Relaxed structures: Fm-3m Al(110) on Pnma NdScO3(100)

4 cells of Al(110) on 1 of NdScO3(100), with [1-10] along [001]; the film is strained by +0.6% and −1.0% in the plane and +0.3% along its normal. The learned potential PET-MAD placed the film on the substrate, for up to three pairs of terminations. DFT then relaxed up to 6 Å on each side of the interface, with the rest of the substrate held and the rest of the film rigid, and the same atoms of each slab alone.

The interface (36 Al, 14 Nd, 42 O and 14 Sc atoms), relaxed in r2SCAN+rVV10:
106
Lattice="5.5714 0 0 0 8.0038 0 0 0 46.08" pbc="T T F"
O 3.626 0.116 6.853
O 3.626 3.89 6.853
O 0.483 2.003 7.461
Nd 2.861 6.007 7.535
Sc 5.404 0.096 7.799
Sc 5.404 3.91 7.797
O 5.21 6.005 7.813
Nd 2.752 2.006 7.926
O 1.609 4.393 8.923
O 1.608 7.613 8.925
O 4.474 0.385 9.534
O 4.472 3.614 9.531
Nd 0.096 6.004 10.32
O 2.223 2.002 10.436
Sc 2.748 0.015 10.647
Sc 2.747 3.989 10.647
O 3.317 6.004 10.778
Nd 5.493 2.002 10.985
O 1.1 4.459 11.839
O 1.1 7.546 11.839
O 3.886 0.458 12.429
O 3.886 3.544 12.429
Nd 2.701 6.003 13.255
O 0.606 2.001 13.35
Sc 0 0 13.583
Sc 0 4.002 13.583
O 4.965 6.003 13.815
Nd 2.87 2.001 13.91
O 1.685 4.459 14.736
O 1.685 7.546 14.736
O 4.471 0.458 15.327
O 4.471 3.544 15.327
O 2.179 2.001 16.248
Nd 0.084 6.003 16.153
Sc 2.786 0 16.48
Sc 2.786 4.002 16.48
O 3.392 6.003 16.713
Nd 5.487 2.001 16.808
O 1.1 4.459 17.634
O 1.1 7.546 17.634
O 3.886 0.458 18.224
O 3.886 3.544 18.224
O 0.606 2.001 19.146
Nd 2.701 6.003 19.051
Sc 0 0 19.378
Sc 0 4.002 19.378
O 4.965 6.003 19.611
Nd 2.87 2.001 19.706
O 1.685 4.459 20.532
O 1.685 7.546 20.532
O 4.466 0.448 21.121
O 4.466 3.554 21.121
Nd 0.067 6.003 21.947
O 2.188 2.001 22.039
Sc 2.786 0.01 22.272
Sc 2.786 3.992 22.272
O 3.353 6.003 22.504
Nd 5.488 2.001 22.604
O 1.079 4.413 23.379
O 1.079 7.592 23.379
O 3.862 0.461 24.051
O 3.862 3.541 24.051
Nd 2.764 6.003 24.836
O 0.524 2.001 24.926
Sc 0.023 4.064 25.095
O 5.011 6.002 25.14
Sc 0.023 7.941 25.095
Nd 2.767 2 25.531
O 1.806 4.243 26.139
O 1.806 7.762 26.139
Al 1.684 4.128 27.915
Al 1.684 7.876 27.915
Al 4.483 0.019 28.049
Al 4.483 3.98 28.049
Al 3.036 2 29.186
Al 0.35 2 29.255
Al 0.316 6.002 29.338
Al 3.098 6.002 29.308
Al 1.709 0.015 30.775
Al 4.487 0.029 30.772
Al 1.709 3.984 30.775
Al 4.487 3.97 30.772
Al 0.298 2 32.168
Al 3.118 2 32.163
Al 0.31 6.001 32.166
Al 3.113 6.001 32.153
Al 1.71 4 33.643
Al 4.495 4 33.643
Al 1.71 8.002 33.643
Al 4.495 8.002 33.643
Al 0.317 1.998 35.083
Al 3.103 1.998 35.083
Al 0.317 6 35.083
Al 3.103 6 35.083
Al 1.711 4 36.456
Al 4.496 4 36.456
Al 1.711 8.002 36.456
Al 4.496 8.002 36.456
Al 0.317 1.999 37.923
Al 3.102 1.999 37.923
Al 0.317 6.001 37.923
Al 3.102 6.001 37.923
Al 1.709 3.997 39.242
Al 4.495 3.997 39.242
Al 1.709 7.999 39.242
Al 4.495 7.999 39.242

The slab of Pnma NdScO3(100) alone (14 Nd, 42 O and 14 Sc atoms), relaxed in r2SCAN+rVV10:
70
Lattice="5.5714 0 0 0 8.0038 0 0 0 33.6" pbc="T T F"
O 3.626 0.116 7.176
O 3.626 3.89 7.176
O 0.483 2.003 7.784
Nd 2.861 6.007 7.858
Sc 5.404 0.096 8.122
Sc 5.404 3.91 8.121
O 5.21 6.005 8.136
Nd 2.752 2.006 8.249
O 1.609 4.393 9.246
O 1.608 7.613 9.248
O 4.474 0.385 9.857
O 4.472 3.614 9.855
Nd 0.096 6.004 10.643
O 2.223 2.002 10.759
Sc 2.748 0.015 10.97
Sc 2.747 3.989 10.97
O 3.317 6.004 11.101
Nd 5.493 2.002 11.309
O 1.1 4.459 12.162
O 1.1 7.546 12.162
O 3.886 0.458 12.752
O 3.886 3.544 12.752
Nd 2.701 6.003 13.578
O 0.606 2.001 13.674
Sc 0 0 13.906
Sc 0 4.002 13.906
O 4.965 6.003 14.138
Nd 2.87 2.001 14.234
O 1.685 4.459 15.06
O 1.685 7.546 15.06
O 4.471 0.458 15.65
O 4.471 3.544 15.65
Nd 0.084 6.003 16.476
O 2.179 2.001 16.571
Sc 2.786 0 16.804
Sc 2.786 4.002 16.804
O 3.392 6.003 17.036
Nd 5.487 2.001 17.131
O 1.1 4.459 17.958
O 1.1 7.546 17.958
O 3.886 0.458 18.548
O 3.886 3.544 18.548
Nd 2.701 6.003 19.374
O 0.606 2.001 19.469
Sc 0 0 19.701
Sc 0 4.002 19.701
O 4.965 6.003 19.934
Nd 2.87 2.001 20.029
O 1.685 4.459 20.855
O 1.685 7.546 20.855
O 4.452 0.462 21.417
O 4.452 3.54 21.417
Nd 0.085 6.003 22.241
O 2.2 2.001 22.467
Sc 2.813 4.014 22.606
Sc 2.813 7.991 22.606
O 3.393 6.003 22.849
Nd 5.443 2.001 22.946
O 1.082 4.434 23.694
O 1.082 7.571 23.694
O 3.963 0.443 24.308
O 3.963 3.558 24.308
Nd 2.808 6.003 25.254
O 0.399 2.001 25.355
Sc 0.159 4.111 25.43
Sc 0.159 7.895 25.43
Nd 2.672 2.001 25.64
O 5.032 6.003 25.764
O 1.941 4.137 26.337
O 1.941 7.869 26.337

The strained slab of Fm-3m Al(110) alone (36 Al atoms), relaxed in r2SCAN+rVV10:
36
Lattice="5.5714 0 0 0 8.0038 0 0 0 25.6" pbc="T T F"
Al 1.68 3.997 7.154
Al 4.465 3.997 7.154
Al 1.68 7.999 7.154
Al 4.465 7.999 7.154
Al 0.287 1.996 8.447
Al 3.073 1.996 8.448
Al 0.287 5.998 8.447
Al 3.073 5.998 8.448
Al 1.68 3.997 9.924
Al 4.465 3.997 9.924
Al 1.68 7.999 9.924
Al 4.465 7.999 9.924
Al 0.287 1.996 11.319
Al 3.072 1.996 11.319
Al 0.287 5.998 11.319
Al 3.072 5.998 11.319
Al 1.679 3.998 12.794
Al 4.465 3.998 12.794
Al 1.679 7.999 12.794
Al 4.465 7.999 12.794
Al 0.287 1.996 14.234
Al 3.073 1.996 14.234
Al 0.287 5.997 14.234
Al 3.073 5.997 14.234
Al 1.68 3.997 15.608
Al 4.466 3.997 15.608
Al 1.68 7.999 15.608
Al 4.466 7.999 15.608
Al 0.286 1.996 17.074
Al 3.072 1.996 17.074
Al 0.286 5.998 17.074
Al 3.072 5.998 17.074
Al 1.679 3.994 18.394
Al 4.465 3.994 18.394
Al 1.679 7.996 18.394
Al 4.465 7.996 18.394
